Relaxed surfaces of IRb2Zn2Sb2 (I4/mmm)

Miller indices refer to the conventional cell with roughly a = 4.2 Å, c = 25.3 Å. A slab's termination, or an adsorbate's site, needn't be the most stable one. Unless it was free, the lattice is the bulk crystal's, which may come from another functional.

A (001) slab (2 I, 4 Rb, 4 Sb and 4 Zn atoms), relaxed in r2SCAN:
14
Lattice="5.9667 0 0 0 5.9667 0 0 0 28.739" pbc="T T F"
I 0 0 8.243
Rb 2.983 0 10.21
Rb 0 2.983 10.199
Sb 0 0 12.643
Sb 2.983 2.983 12.631
Zn 1.482 1.492 14.37
Zn 4.485 1.492 14.37
Zn 1.482 4.475 14.37
Zn 4.485 4.475 14.37
Sb 2.983 0 16.108
Sb 0 2.983 16.096
Rb 0 0 18.54
Rb 2.983 2.983 18.529
I 0 2.983 20.496

A (001) slab (1 I, 2 Rb, 2 Sb and 2 Zn atoms), relaxed in r2SCAN with the first 2 atoms held:
7
Lattice="4.2191 0 0 0 4.2191 0 0 0 26.3075" pbc="T T F"
Sb 2.11 2.11 11.405
Rb 0 0 13.837
Sb 0 0 7.884
Zn 2.11 0 9.654
Zn 0 2.11 9.654
I 2.11 2.11 16.378
Rb 0 0 18.417

A (105) slab (4 I, 8 Rb, 8 Sb and 8 Zn atoms), relaxed in r2SCAN:
28
Lattice="4.2191 0 0 -2.1096 16.6161 0 0 0 27.3101" pbc="T T F"
I 2.11 5.98 8.479
Rb 0 9.03 8.61
Zn 2.11 14.798 8.587
Sb 2.11 12.151 8.723
Rb 0 2.872 8.878
Sb 0 16.226 9.057
Zn 0 13.576 9.843
Zn 2.11 12.172 11.412
Rb 0 6.203 11.576
Sb 2.11 9.387 11.818
I 2.11 3.192 11.942
Rb 0 0.042 12.245
Sb 0 13.379 12.63
Zn 0 10.703 12.764
Zn 2.11 9.684 14.547
Sb 2.11 7.008 14.68
Rb 0 3.729 15.065
I 2.11 0.579 15.368
Sb 0 11.001 15.492
Rb 2.11 14.184 15.734
Zn 0 8.216 15.898
Zn 2.11 6.812 17.467
Sb 2.11 4.162 18.253
Rb 0 0.899 18.432
Sb 0 8.236 18.587
Zn 0 5.59 18.724
Rb 2.11 11.358 18.7
I 0 14.408 18.831

A (103) slab (4 I, 8 Rb, 8 Sb and 8 Zn atoms), relaxed in r2SCAN:
28
Lattice="4.2191 0 0 -2.1096 14.3141 0 0 0 30.6729" pbc="T T F"
Rb 2.11 0.942 8.456
Sb 0 3.816 8.603
Zn 2.11 5.179 9.279
I 2.11 12.617 9.481
Rb 0 9.851 10.504
Zn 0 5.43 11.105
Sb 2.11 6.915 11.291
Sb 0 2.733 11.362
Zn 2.11 4.133 12.391
Rb 0 13.848 12.492
I 2.11 10.796 13.421
Rb 0 7.693 14.3
Zn 0 3.092 14.935
Sb 2.11 4.59 15.057
Sb 0 0.397 15.616
Zn 2.11 1.895 15.738
Rb 0 11.608 16.373
I 2.11 8.506 17.252
Rb 0 5.453 18.181
Zn 0 0.854 18.282
Sb 2.11 2.254 19.31
Sb 2.11 12.386 19.382
Zn 0 13.871 19.568
Rb 0 9.45 20.169
I 2.11 6.684 21.192
Zn 2.11 14.123 21.394
Sb 2.11 1.171 22.07
Rb 0 4.045 22.217

A (107) slab (8 I, 16 Rb, 16 Sb and 16 Zn atoms), relaxed in r2SCAN with the first 18 atoms held:
56
Lattice="8.4382 0 0 -2.1096 19.5679 0 0 0 26.9731" pbc="T T F"
Sb 0 3.078 11.491
Sb 4.219 3.078 11.491
Sb 2.11 6.938 12.714
Sb 6.329 6.938 12.714
Zn 2.11 4.212 12.794
Zn 6.329 4.212 12.794
Rb 0 10.125 13.165
Rb 4.219 10.125 13.165
I 2.11 13.2 13.487
I 6.329 13.2 13.487
Rb 0 16.275 13.808
Rb 4.219 16.275 13.808
Zn 0 2.62 14.179
Zn 4.219 2.62 14.179
Sb 2.11 19.462 14.259
Sb 6.329 19.462 14.259
Sb 2.11 3.754 15.482
Sb 6.329 3.754 15.482
I 0.001 0.624 7.821
Rb 2.06 3.444 8.404
Rb 6.379 3.445 8.399
Sb 0.002 6.387 8.715
Sb 4.217 6.37 8.707
Zn 4.22 8.986 9.143
Zn -0.001 8.999 9.155
Sb 2.115 10.295 9.884
Sb 6.323 10.292 9.894
Zn 2.112 7.523 10.054
Zn 6.326 7.519 10.052
Rb 0.015 13.492 10.404
Rb 4.205 13.495 10.405
I 2.109 16.497 10.611
I 6.329 16.389 10.7
Rb -0.093 19.369 10.872
Rb 4.312 19.371 10.874
Zn -0.001 5.828 11.388
Zn 4.22 5.839 11.377
Zn 2.11 1.005 15.585
Zn 6.328 0.993 15.596
Rb 0.093 7.031 16.101
Rb 4.126 7.029 16.099
I 2.109 10.01 16.273
I 6.329 9.903 16.362
Rb -0.015 12.908 16.569
Rb 4.234 12.904 16.568
Zn 2.112 18.881 16.921
Zn 6.327 18.877 16.919
Sb 2.115 16.108 17.079
Sb 6.323 16.105 17.09
Zn 0.001 17.401 17.818
Zn 4.218 17.414 17.83
Sb 2.108 0.445 18.259
Sb 6.331 0.462 18.266
Rb 0.05 3.388 18.569
Rb 4.169 3.387 18.575
I 2.108 6.208 19.152
